Relaxed crystal structures

Zr3Fe4Si4 (Immm), no spin, relaxed in r2SCAN:
{"group": "Immm", "cell": {"a": 3.813, "b": 6.392, "c": 12.689}, "sites": [["Zr", "2a", 0, 0, 0], ["Zr", "4j", 0.5, 0, 0.3718], ["Fe", "8l", 0, 0.3058, 0.3247], ["Si", "4h", 0, 0.1944, 0.5], ["Si", "4i", 0, 0, 0.217]]}

Lu2Re3Si5 (P4/mnc), relaxed in r2SCAN:
{"group": "P4/mnc", "cell": {"a": 10.906, "c": 5.407}, "sites": [["Lu", "8h", 0.0786, 0.2373, 0], ["Re", "4d", 0, 0.5, 0.25], ["Re", "8h", 0.3531, 0.6239, 0], ["Si", "4e", 0, 0, 0.2386], ["Si", "8g", 0.1724, 0.6724, 0.25], ["Si", "8h", 0.1868, 0.4714, 0]]}
